Relaxed surfaces of Ta6S (C2/c)

Miller indices refer to the conventional cell with roughly a = 14.2 Å, b = 5.3 Å, c = 14.8 Å, beta = 118.0°. A slab's termination, or an adsorbate's site, needn't be the most stable one. Unless it was free, the lattice is the bulk crystal's, which may come from another functional.

A (001) slab with H added as an adsorbate (1 H, 4 S and 24 Ta atoms), relaxed in r2SCAN with the first 20 atoms held:
29
Lattice="5.2752 0 0 2.6376 7.0998 0 0 0 26.8498" pbc="T T F"
S 4.812 1.849 6.084
Ta 3.529 5.433 6.498
Ta 6.123 3.869 6.931
Ta 6.092 6.979 6.967
Ta 0.917 0.81 7.939
Ta 3.43 2.932 7.935
Ta 2.148 5.456 8.94
Ta 4.802 5.398 8.984
Ta 6.211 2.89 9.737
Ta 3.41 0.831 9.838
Ta 3.406 3.829 10.845
Ta 3.502 6.998 10.96
S 4.807 1.958 11.593
Ta 6.114 5.272 11.601
Ta 1.799 2.063 12.749
S 3.106 5.376 12.757
Ta 4.411 0.336 13.39
Ta 4.507 3.505 13.505
Ta 4.503 6.504 14.511
Ta 1.701 4.444 14.612
Ta 3.114 1.938 15.35
Ta 5.766 1.876 15.418
Ta 4.487 4.414 16.422
Ta 6.993 6.519 16.417
Ta 1.834 0.368 17.403
Ta 1.786 3.466 17.42
Ta 4.362 1.899 17.845
S 3.11 5.495 18.266
H 2.497 1.898 18.619

A (001) slab with H added as an adsorbate (1 H, 4 S and 24 Ta atoms), relaxed in r2SCAN with the first 20 atoms held:
29
Lattice="5.2752 0 0 2.6376 7.0998 0 0 0 26.8498" pbc="T T F"
S 4.812 1.849 6.084
Ta 3.529 5.433 6.498
Ta 6.123 3.869 6.931
Ta 6.092 6.979 6.967
Ta 0.917 0.81 7.939
Ta 3.43 2.932 7.935
Ta 2.148 5.456 8.94
Ta 4.802 5.398 8.984
Ta 6.211 2.89 9.737
Ta 3.41 0.831 9.838
Ta 3.406 3.829 10.845
Ta 3.502 6.998 10.96
S 4.807 1.958 11.593
Ta 6.114 5.272 11.601
Ta 1.799 2.063 12.749
S 3.106 5.376 12.757
Ta 4.411 0.336 13.39
Ta 4.507 3.505 13.505
Ta 4.503 6.504 14.511
Ta 1.701 4.444 14.612
Ta 3.11 1.937 15.383
Ta 5.763 1.871 15.381
Ta 4.488 4.408 16.422
Ta 6.99 6.514 16.422
Ta 1.803 0.351 17.396
Ta 1.76 3.44 17.434
Ta 4.469 1.902 17.846
S 3.086 5.451 18.267
H 1.07 1.907 18.621

A (001) slab with N added as an adsorbate (1 N, 4 S and 24 Ta atoms), relaxed in r2SCAN with the first 20 atoms held:
29
Lattice="5.2752 0 0 2.6376 7.0998 0 0 0 26.8498" pbc="T T F"
S 4.812 1.849 6.084
Ta 3.529 5.433 6.498
Ta 6.123 3.869 6.931
Ta 6.092 6.979 6.967
Ta 0.917 0.81 7.939
Ta 3.43 2.932 7.935
Ta 2.148 5.456 8.94
Ta 4.802 5.398 8.984
Ta 6.211 2.89 9.737
Ta 3.41 0.831 9.838
Ta 3.406 3.829 10.845
Ta 3.502 6.998 10.96
S 4.807 1.958 11.593
Ta 6.114 5.272 11.601
Ta 1.799 2.063 12.749
S 3.106 5.376 12.757
Ta 4.411 0.336 13.39
Ta 4.507 3.505 13.505
Ta 4.503 6.504 14.511
Ta 1.701 4.444 14.612
Ta 3.113 1.927 15.336
Ta 5.771 1.879 15.434
Ta 4.451 4.411 16.428
Ta 6.938 6.508 16.43
Ta 1.803 0.374 17.471
Ta 1.806 3.454 17.462
Ta 4.328 1.9 17.874
S 3.082 5.509 18.253
N 2.492 1.877 18.621

A (001) slab with N added as an adsorbate (1 N, 4 S and 24 Ta atoms), relaxed in r2SCAN with the first 20 atoms held:
29
Lattice="5.2752 0 0 2.6376 7.0998 0 0 0 26.8498" pbc="T T F"
S 4.812 1.849 6.084
Ta 3.529 5.433 6.498
Ta 6.123 3.869 6.931
Ta 6.092 6.979 6.967
Ta 0.917 0.81 7.939
Ta 3.43 2.932 7.935
Ta 2.148 5.456 8.94
Ta 4.802 5.398 8.984
Ta 6.211 2.89 9.737
Ta 3.41 0.831 9.838
Ta 3.406 3.829 10.845
Ta 3.502 6.998 10.96
S 4.807 1.958 11.593
Ta 6.114 5.272 11.601
Ta 1.799 2.063 12.749
S 3.106 5.376 12.757
Ta 4.411 0.336 13.39
Ta 4.507 3.505 13.505
Ta 4.503 6.504 14.511
Ta 1.701 4.444 14.612
Ta 3.111 1.939 15.41
Ta 5.763 1.879 15.365
Ta 4.546 4.421 16.435
Ta 7.014 6.524 16.421
Ta 1.77 0.37 17.444
Ta 1.783 3.434 17.507
Ta 4.518 1.906 17.874
S 3.112 5.443 18.243
N 1.084 1.937 18.638

A (31-5) slab (20 S and 120 Ta atoms), relaxed in r2SCAN:
140
Lattice="10.6311 0 0 -3.033 18.0422 0 0 0 28.3465" pbc="T T F"
S 8.059 8.408 7.558
Ta 7.351 6.018 7.938
Ta 1.133 3.237 8.137
S 3.595 10.169 8.187
S 0.328 17.08 8.628
S 7.152 0.894 8.726
Ta 4.597 1.242 8.696
Ta -1.967 13.176 8.802
Ta -1.925 16.027 9.036
Ta 9.553 4.654 9.107
Ta 1.349 9.485 9.126
Ta 3.925 14.364 9.068
Ta 0.671 14.603 9.092
Ta 5.717 16.89 9.064
Ta 9.465 1.859 9.201
Ta 8.139 10.387 9.187
Ta 6.728 3.447 9.338
Ta 4.869 5.918 9.423
Ta -1.071 7.544 9.38
Ta 5.495 11.431 9.364
Ta 2.597 12.162 9.392
Ta 1.772 0.958 9.524
Ta 3.537 3.541 9.531
Ta 1.54 6.19 9.473
Ta 6.453 8.276 9.519
Ta 2.749 16.912 9.73
Ta 6.655 14.332 9.999
Ta 3.574 8.481 10.259
Ta 0.051 12.092 10.292
Ta 7.606 5.893 10.629
S -0.603 9.729 10.573
Ta 0.848 3.578 10.829
Ta 7.768 0.631 11.316
Ta 0.11 16.923 11.304
Ta 7.46 17.038 11.344
Ta 4.717 1.381 11.399
S 10.244 1.484 11.421
Ta 7.819 12.1 11.443
Ta 2.089 14.381 11.402
Ta -1.336 14.587 11.447
Ta 4.796 15.731 11.415
Ta 4.609 12.864 11.542
Ta 8.662 3.464 11.789
Ta 5.527 4.253 11.806
Ta 2.865 5.844 11.85
Ta -0.353 5.936 11.807
Ta 1.069 8.285 11.762
S 3.076 3.357 11.894
Ta 5.568 7.135 11.92
Ta 8.252 8.521 11.928
Ta 5.706 10.021 11.861
Ta 2.606 10.848 11.865
Ta 1.873 1.248 12.38
S 0.355 13.06 12.562
Ta 2.771 16.992 12.599
Ta -0.401 10.75 12.89
Ta 6.851 14.503 12.896
Ta 3.665 8.41 13.165
S 6.158 12.126 13.28
Ta 7.591 5.968 13.447
Ta -1.787 16.72 13.833
Ta 9.796 1.357 13.873
Ta 6.588 1.508 13.903
Ta 0.87 3.791 13.893
Ta 0.701 15.283 13.901
Ta 3.895 0.102 13.981
Ta 3.891 14.566 13.974
Ta 5.371 17.097 13.975
Ta 3.948 2.991 14.096
S 6.29 3.964 14.113
S -0.733 5.735 14.234
Ta 1.609 6.708 14.251
Ta -1.031 8.191 14.444
Ta 1.662 9.597 14.366
Ta 7.783 10.644 14.371
Ta 1.822 12.458 14.445
Ta -1.368 13.175 14.373
Ta 4.686 5.908 14.454
Ta 6.392 8.341 14.473
Ta 4.31 11.021 14.514
Ta 8.596 3.731 14.9
S 6.996 15.615 15.066
Ta 1.891 1.289 15.182
Ta 6.304 13.238 15.45
Ta 2.925 16.991 15.456
Ta -0.247 10.749 15.747
S 2.168 14.681 15.784
Ta 3.684 8.451 15.966
Ta 7.936 1.178 16.418
Ta -0.012 2.564 16.427
Ta 5.91 3.763 16.54
Ta 2.691 3.855 16.497
Ta 0.03 5.446 16.541
S 2.481 6.342 16.452
Ta -0.083 16.893 16.481
Ta 7.448 17.72 16.486
Ta 4.488 1.414 16.585
Ta 7.526 6.235 16.558
Ta -2.085 14.877 16.804
S 5.944 8.215 16.926
Ta 0.839 8.317 16.948
Ta 8.358 12.01 16.931
Ta 3.86 13.154 16.9
Ta 0.435 13.36 16.945
Ta 5.336 15.641 16.904
Ta 8.419 9.067 17.03
Ta 5.695 10.703 17.003
Ta 2.414 10.818 17.043
Ta 4.709 6.121 17.518
Ta 8.582 3.806 17.717
S 3.126 18.012 17.773
Ta 1.983 1.218 18.088
Ta 2.473 15.649 18.054
Ta 6.5 13.409 18.347
Ta -0.226 10.829 18.616
Ta 9.735 1.423 18.828
Ta 2.02 6.158 18.816
Ta 3.784 8.741 18.822
Ta 4.016 3.508 18.874
Ta 0.687 3.781 18.924
Ta 6.628 2.155 18.967
Ta 9.46 6.252 19.008
Ta -0.073 15.579 18.955
Ta 7.66 16.31 18.983
Ta 6.723 7.84 19.146
Ta 4.207 0.214 19.221
Ta 6.635 5.045 19.24
Ta 5.016 17.354 19.159
Ta 7.437 10.851 19.283
Ta 4.448 11.714 19.311
Ta 1.853 13.138 19.255
Ta -1.401 13.377 19.279
Ta 4.49 14.565 19.545
S 9.035 8.805 19.62
Ta 0.959 8.457 19.651
S 2.196 10.661 19.718
Ta 4.423 6.462 20.21
S -1.071 17.572 20.16
Ta 8.837 3.68 20.408
S 8.129 1.291 20.789

A (11-2) slab (12 S and 72 Ta atoms), relaxed in r2SCAN:
84
Lattice="7.574 0 0 -2.6458 15.0649 0 0 0 27.0134" pbc="T T F"
Ta -0.426 6.646 7.582
Ta -1.064 9.479 7.627
Ta 4.319 7.656 7.821
S 3.754 3.747 7.918
Ta 2.284 5.707 8.15
Ta 0.489 12.256 8.135
Ta 7.057 0.662 8.186
S -1.903 11.839 8.324
Ta 2.179 1.883 8.352
Ta 0.112 3.736 8.367
Ta 1.578 14.714 8.516
Ta 1.371 8.458 8.988
Ta 5.26 2.317 9.245
Ta 5.184 5.353 9.195
Ta 3.473 12.81 9.211
S 1.961 10.826 9.305
Ta 4.266 9.951 9.368
Ta -1.332 14.165 9.453
Ta -1.341 7.919 9.871
Ta 0.547 5.926 10.226
Ta -0.478 10.682 10.291
Ta 2.804 3.855 10.46
S 6.656 3.979 10.62
Ta 3.411 7.262 10.593
Ta 3.324 0.925 10.711
Ta 0.519 1.894 10.651
Ta 3.489 15.019 10.894
Ta 1.172 13.105 10.994
Ta 4.608 12.175 11.717
Ta 2.379 10.293 11.778
Ta 5.212 9.247 11.924
Ta 0.489 8.334 12.148
Ta 5.212 2.827 12.221
S 1.839 6.234 12.303
Ta 5.825 6.262 12.283
Ta -1.262 14.616 12.296
Ta 0.485 4.206 12.638
Ta 2.408 2.179 12.896
Ta -0.401 11.086 13.194
S 3.962 14.272 13.197
Ta 4.332 0.181 13.288
Ta 3.462 4.779 13.438
Ta 3.303 7.838 13.575
Ta 2.433 12.436 13.726
Ta 7.166 1.531 13.82
S 0.158 13.41 13.817
Ta 4.357 10.438 14.118
Ta -1.294 8.41 14.376
Ta 0.941 6.355 14.731
S 4.926 6.382 14.71
Ta -2.193 13.066 14.717
Ta 1.553 9.79 14.792
Ta 6.277 4.283 14.865
Ta 1.553 3.369 15.089
Ta 4.387 2.324 15.236
Ta 2.157 0.442 15.296
Ta 2.948 14.576 16.019
Ta 0.63 12.663 16.119
Ta 3.441 11.691 16.302
Ta 3.354 5.355 16.421
S 0.11 8.637 16.394
Ta -1.327 10.723 16.363
Ta 3.961 8.762 16.553
Ta -0.33 1.935 16.723
Ta 6.218 6.691 16.787
Ta 0.532 4.698 17.143
Ta 2.499 2.665 17.645
Ta -2.122 13.516 17.561
S 4.804 1.79 17.709
Ta 1.582 7.264 17.818
Ta 1.506 10.3 17.769
Ta 0.646 14.871 17.802
Ta 5.394 4.159 18.026
Ta 2.541 12.967 18.497
Ta -0.921 8.881 18.647
S 1.094 0.777 18.69
Ta 4.586 10.734 18.661
Ta -0.292 11.955 18.827
Ta 6.276 0.361 18.879
Ta 4.482 6.909 18.864
S 3.012 8.87 19.095
Ta 2.446 4.96 19.192
Ta 0.256 3.138 19.386
Ta -0.382 5.971 19.431

A (31-2) slab (12 S and 72 Ta atoms), relaxed in r2SCAN:
84
Lattice="10.6311 0 0 -1.8849 13.219 0 0 0 26.3135" pbc="T T F"
Ta 9.253 9.488 7.775
S 0.094 4.6 8.22
Ta 1.315 9.1 8.431
Ta 4.281 1.582 8.62
Ta 3.155 11.312 8.716
Ta 4.411 4.658 8.77
Ta 2.013 6.048 8.849
S 5.573 12.01 8.859
Ta -0.772 6.945 8.978
Ta 0.239 11.662 8.953
Ta 6.873 2.763 9.091
S 5.489 6.765 9.528
Ta 7.39 8.377 9.635
Ta 7.921 11.249 9.573
Ta 2.013 3.427 9.722
S 0.52 0.177 9.927
Ta 8.67 0.767 9.925
Ta 3.711 8.515 9.855
Ta 9.35 3.868 10.149
Ta 5.894 0.168 10.433
Ta -0.659 9.458 10.386
Ta 2.835 0.808 10.721
Ta 6.869 5.107 10.797
Ta 1.307 7.666 10.839
Ta 4.859 2.99 10.854
Ta 5.198 10.51 10.91
Ta 1.948 10.649 11.07
Ta 3.703 5.674 11.263
Ta 0.112 2.001 11.745
Ta 9.017 6.998 11.679
Ta 7.501 2.215 11.887
Ta 0.783 5.044 11.886
Ta 7.881 9.809 12.027
Ta -0.804 11.885 11.957
Ta 5.842 7.718 12.081
Ta 6.811 12.521 12.34
Ta 2.799 3.185 12.517
S 1.643 12.575 12.573
Ta 3.298 8.889 12.882
Ta 8.922 4.154 13.109
S 7.251 6.027 13.125
Ta 3.939 11.867 13.137
Ta 4.807 1.352 13.176
S 1.495 7.192 13.189
Ta -0.176 9.065 13.204
Ta 5.449 4.33 13.432
S 7.103 0.644 13.741
Ta 5.947 10.034 13.796
Ta 1.935 0.698 13.973
Ta 2.905 5.501 14.233
Ta 0.865 3.41 14.286
Ta 9.55 1.334 14.357
Ta 7.964 8.175 14.427
Ta 1.245 11.004 14.426
Ta -0.271 6.221 14.634
Ta 8.634 11.218 14.569
Ta 5.043 7.545 15.051
Ta 6.799 2.57 15.244
Ta 3.548 2.709 15.403
Ta 7.44 5.553 15.474
Ta 1.877 8.111 15.516
Ta 3.887 10.229 15.459
Ta 5.911 12.411 15.593
Ta 9.406 3.761 15.928
Ta 2.852 13.051 15.881
Ta -0.604 9.35 16.165
Ta 0.076 12.452 16.388
S 8.226 13.042 16.386
Ta 5.035 4.704 16.458
Ta 6.733 9.792 16.592
Ta 0.825 1.97 16.74
Ta 1.356 4.842 16.679
S 3.257 6.454 16.786
Ta 1.873 10.456 17.222
Ta 9.518 6.274 17.335
Ta 8.507 1.557 17.36
S 3.173 1.209 17.455
Ta 6.734 7.171 17.465
Ta 4.335 8.561 17.544
Ta 5.591 1.907 17.597
Ta 4.465 11.637 17.694
Ta 7.431 4.119 17.883
S 8.653 8.619 18.094
Ta -0.507 3.731 18.539

A (112) slab (12 S and 72 Ta atoms), relaxed in r2SCAN:
84
Lattice="7.574 0 0 -2.8714 17.9763 0 0 0 26.3153" pbc="T T F"
Ta 5.138 7.714 7.72
Ta 2.344 8.831 7.785
Ta -0.392 9.703 8.283
Ta 0.509 6.992 8.357
Ta -1.421 12.173 8.386
Ta 4.641 15.175 8.39
S 3.762 12.598 8.604
Ta 2.482 16.946 8.968
Ta -2.162 17.97 9.007
S 1.765 4.832 9.085
Ta 5.78 5.356 9.283
Ta 4.192 10.05 9.32
Ta 1.489 11.454 9.365
S 5.113 2.964 9.516
S 0.155 13.577 9.506
Ta 3.331 6.906 9.701
Ta 3.48 1.036 9.927
Ta -0.434 15.927 9.931
Ta 2.461 14.299 9.979
Ta 6.229 8.002 10.15
Ta 1.167 2.644 10.446
Ta 1.45 8.861 10.535
Ta 5.316 13.457 10.71
Ta 6.234 0.883 10.802
Ta 4.406 16.209 10.884
Ta 3.376 4.214 11.007
Ta -1.083 10.73 11.011
Ta 0.483 5.762 11.07
Ta 1.613 0.034 11.732
Ta 3.014 11.702 11.7
Ta 1.587 16.621 11.724
Ta 6.272 3.629 11.766
Ta 5.244 6.255 11.936
Ta 4.235 8.85 11.92
Ta 0.59 13.476 12.15
S 0.095 1.741 12.627
Ta 3.429 14.49 12.639
Ta 3.918 1.644 12.761
Ta 2.406 6.506 12.848
Ta -0.374 8.125 12.852
S 2.005 8.951 12.948
Ta -1.324 15.314 13.042
Ta 1.544 3.691 13.273
S 5.789 10.054 13.368
Ta 0.593 10.88 13.463
Ta 5.388 12.499 13.467
Ta 3.875 17.361 13.554
Ta 4.365 4.515 13.676
S 0.125 17.264 13.688
Ta -0.37 5.529 14.165
Ta 3.559 10.155 14.395
Ta 2.55 12.75 14.379
Ta 1.521 15.376 14.549
Ta 1.478 0.994 14.584
Ta 6.207 2.384 14.591
Ta 4.78 7.303 14.616
Ta -0.263 13.243 15.246
Ta 1.302 8.275 15.304
Ta 4.418 14.791 15.309
Ta 3.387 2.796 15.431
Ta 4.431 0.145 15.513
Ta 2.477 5.548 15.606
Ta -1.231 10.144 15.78
Ta -0.947 16.361 15.869
Ta 1.565 11.003 16.165
Ta 5.333 4.706 16.336
Ta 0.654 3.078 16.384
Ta 4.313 17.969 16.388
Ta 4.463 12.099 16.615
S 0.064 5.428 16.809
S 2.68 16.041 16.8
Ta 6.305 7.551 16.95
Ta 3.601 8.955 16.995
Ta 2.014 13.649 17.033
S -1.545 14.173 17.23
Ta 2.381 1.035 17.308
Ta 5.312 2.059 17.347
S 4.032 6.407 17.711
Ta 3.153 3.83 17.925
Ta 1.641 6.832 17.929
Ta 0.612 9.302 18.032
Ta -0.29 12.013 17.958
Ta 5.449 10.174 18.53
Ta 2.656 11.291 18.595

A (112) slab (12 S and 72 Ta atoms), relaxed in r2SCAN:
84
Lattice="7.574 0 0 -2.8714 17.9763 0 0 0 26.8015" pbc="T T F"
Ta -0.109 17.331 7.849
Ta 5.178 7.569 8.023
Ta 2.254 8.859 8.135
Ta 4.911 15.646 8.45
Ta -0.432 9.643 8.614
Ta 0.493 6.922 8.659
Ta 2.395 17.01 9.076
Ta 0.659 0.196 9.167
S 3.711 12.406 9.255
S 1.753 4.822 9.404
Ta 5.757 5.314 9.598
Ta 4.174 9.891 9.628
S 5.04 2.947 9.834
Ta 1.402 11.373 9.754
S 0.101 13.46 9.799
Ta 3.388 0.986 9.978
Ta 3.321 6.862 10.03
Ta 2.461 14.382 10.109
Ta -0.359 15.893 10.105
Ta 6.214 7.938 10.47
Ta 1.113 2.705 10.74
Ta 1.42 8.799 10.857
Ta 5.368 13.579 10.888
Ta 6.173 0.934 11.03
Ta 4.417 16.294 11.019
Ta -1.073 10.681 11.234
Ta 3.351 4.187 11.334
Ta 0.451 5.735 11.398
Ta 3.197 11.741 11.817
Ta 1.596 16.671 11.912
Ta 1.631 0.107 11.967
Ta 6.243 3.616 12.083
Ta 4.232 8.81 12.218
Ta 5.196 6.218 12.269
Ta 0.644 13.519 12.351
Ta 3.452 14.558 12.776
S 0.034 1.72 12.896
Ta 3.949 1.623 13.088
Ta 2.367 6.428 13.207
Ta -0.441 8.104 13.214
S 1.997 8.872 13.239
Ta -1.314 15.373 13.187
Ta 1.534 3.632 13.614
S 5.797 10.134 13.562
Ta 0.661 10.901 13.588
Ta 5.427 12.577 13.595
Ta 3.845 17.382 13.714
S 0.185 17.285 13.906
Ta 4.341 4.447 14.026
Ta -0.425 5.486 14.45
Ta 2.598 12.787 14.533
Ta 3.561 10.195 14.583
Ta 1.551 15.389 14.719
Ta 1.46 0.922 14.835
Ta 6.198 2.334 14.89
Ta 4.596 7.264 14.984
Ta -0.231 13.27 15.403
Ta 4.443 14.818 15.468
Ta 1.293 8.325 15.567
Ta 4.492 0.094 15.771
Ta 3.377 2.712 15.782
Ta 2.426 5.426 15.914
Ta -1.2 10.207 15.945
Ta -0.893 16.3 16.061
Ta 1.579 11.067 16.332
Ta 0.578 3.112 16.697
Ta 5.333 4.623 16.692
Ta 7.278 0.043 16.823
Ta 4.472 12.143 16.771
S 0.119 5.545 17.002
Ta -1.182 7.632 17.048
S 2.754 16.058 16.967
Ta 3.62 9.114 17.173
Ta 2.037 13.691 17.203
S -1.534 14.183 17.397
S 4.083 6.599 17.546
Ta 2.432 0.833 17.635
Ta 5.399 1.995 17.725
Ta -0.273 12.083 18.142
Ta 0.651 9.362 18.187
Ta 2.883 3.359 18.352
Ta 5.54 10.146 18.666
Ta 2.615 11.436 18.778
Ta 0.329 1.674 18.953

A (51-1) slab (20 S and 120 Ta atoms), relaxed in r2SCAN:
140
Lattice="14.9778 0 0 7.0229 13.5878 0 0 0 27.6212" pbc="T T F"
Ta 17.178 10.43 7.618
S 10.523 12.824 7.686
Ta 15.259 2.637 7.774
S 11.568 5.595 7.839
S 5.733 7.085 8.516
Ta 12.761 12.074 8.62
Ta 14.787 10.091 8.654
Ta 10.019 10.674 8.888
Ta 13.464 6.966 8.973
Ta 16.498 8.021 8.985
Ta 18.871 11.953 9.024
Ta 16.072 12.675 9.016
Ta 1.538 0.35 9.107
Ta 2.769 3.078 9.135
Ta 9.64 4.416 9.115
Ta 15.686 5.054 9.125
Ta 10.501 7.493 9.084
Ta 19.056 8.936 9.071
Ta 13.436 1.033 9.171
Ta 12.987 3.936 9.192
Ta 7.766 2.179 9.271
Ta 6.91 5.038 9.436
Ta 4.454 0.837 9.495
S 6.443 12.367 9.486
Ta 7.717 8.672 9.585
Ta 3.624 5.996 9.796
Ta 10.551 1.855 9.922
Ta 12.42 9.578 9.874
S 6.782 0.086 10.062
Ta 15.369 2.636 10.512
Ta 16.998 10.535 10.589
Ta 8.203 11.312 10.853
Ta 4.957 3.531 11.006
S 16.38 6.493 10.991
Ta 20.304 10.377 11.039
Ta 5.755 7.248 11.133
Ta 8.853 6.432 11.171
Ta 14.172 11.407 11.211
Ta 11.075 11.991 11.157
Ta 14.707 8.362 11.258
Ta 10.112 9.19 11.266
Ta 12.044 7.173 11.391
Ta 11.065 4.411 11.511
Ta 18.719 13.176 11.495
Ta 8.769 0.305 11.599
Ta 2.757 1.309 11.609
Ta 12.973 2.311 11.627
Ta 8.378 3.31 11.584
Ta 14.756 0.129 11.727
Ta 2.253 4.284 11.72
Ta 14.147 5.09 11.658
Ta 18.037 8.212 11.744
S 6.67 5.123 11.87
Ta 5.934 1.138 12.227
Ta 7.702 8.968 12.38
S 16.314 11.726 12.62
S 8.994 12.791 12.637
Ta 10.691 1.985 12.917
Ta 12.475 9.815 12.925
Ta 18.49 10.675 13.304
Ta 4.257 5.784 13.387
S 11.657 5.826 13.432
Ta 15.285 2.781 13.477
Ta 16.094 6.54 13.495
Ta 5.414 8.592 13.57
Ta 15.612 9.573 13.554
Ta 6.465 11.377 13.553
Ta 9.575 10.665 13.688
Ta 7.361 6.526 13.762
Ta 10 7.649 13.764
Ta 3.754 2.582 13.857
Ta 6.393 3.706 13.859
Ta 11.202 13.154 13.933
Ta 13.119 0.658 14.067
Ta 8.34 1.64 14.051
Ta 12.638 3.691 14.126
Ta 13.446 7.451 14.144
Ta 14.312 12.442 14.069
Ta 9.496 4.447 14.235
S 17.074 4.406 14.189
Ta 17.265 13.144 14.318
Ta 1.279 0.416 14.696
Ta 18.04 8.246 14.704
S 11.782 11.028 14.984
S 19.441 12.093 15.001
Ta 6.052 1.264 15.241
Ta 7.82 9.093 15.394
S 7.084 5.108 15.751
Ta 10.694 2.019 15.877
Ta 11.501 5.947 15.902
Ta 13.975 10.102 15.894
Ta 14.585 5.142 15.964
Ta 5.376 6.921 16.037
Ta 15.759 7.921 15.994
Ta 10.997 8.922 16.012
Ta 19.963 9.927 16.022
Ta 17.666 5.82 16.11
Ta 17.036 10.644 16.127
Ta 1.71 3.058 16.23
Ta 3.642 1.041 16.355
Ta 14.025 1.869 16.363
Ta 6.604 12.412 16.411
Ta 7.999 2.984 16.488
Ta 4.901 3.799 16.451
Ta 9.702 11.828 16.464
S 12.352 3.738 16.63
Ta 8.797 6.7 16.615
Ta 15.451 13.442 16.582
Ta 12.574 12.507 16.768
Ta 18.757 13.284 17.032
Ta 13.362 7.595 17.109
S 6.972 10.145 17.559
Ta 1.334 0.653 17.747
Ta 18.181 8.376 17.699
Ta 10.13 4.236 17.825
Ta 6.037 1.559 18.036
Ta 9.3 9.394 18.126
S 14.334 11.452 18.135
Ta 6.844 5.193 18.185
Ta 15.745 6.295 18.429
Ta 5.988 8.053 18.351
Ta 15.296 9.198 18.45
Ta 9.676 1.295 18.55
Ta 3.252 2.738 18.537
Ta 13.046 5.177 18.496
Ta 4.114 5.816 18.506
Ta 10.985 7.153 18.486
Ta 12.216 9.881 18.514
Ta 12.234 2.21 18.637
Ta 15.268 3.265 18.648
Ta 19.683 11.144 18.606
Ta 16.883 11.866 18.597
Ta 10.758 13.145 18.734
Ta 13.945 0.14 18.967
Ta 8.015 11.745 19.002
S 8.021 3.146 19.105
S 17.164 4.637 19.782
Ta 13.473 7.595 19.847
S 10.254 10.995 19.936
Ta 18.576 13.39 20.003
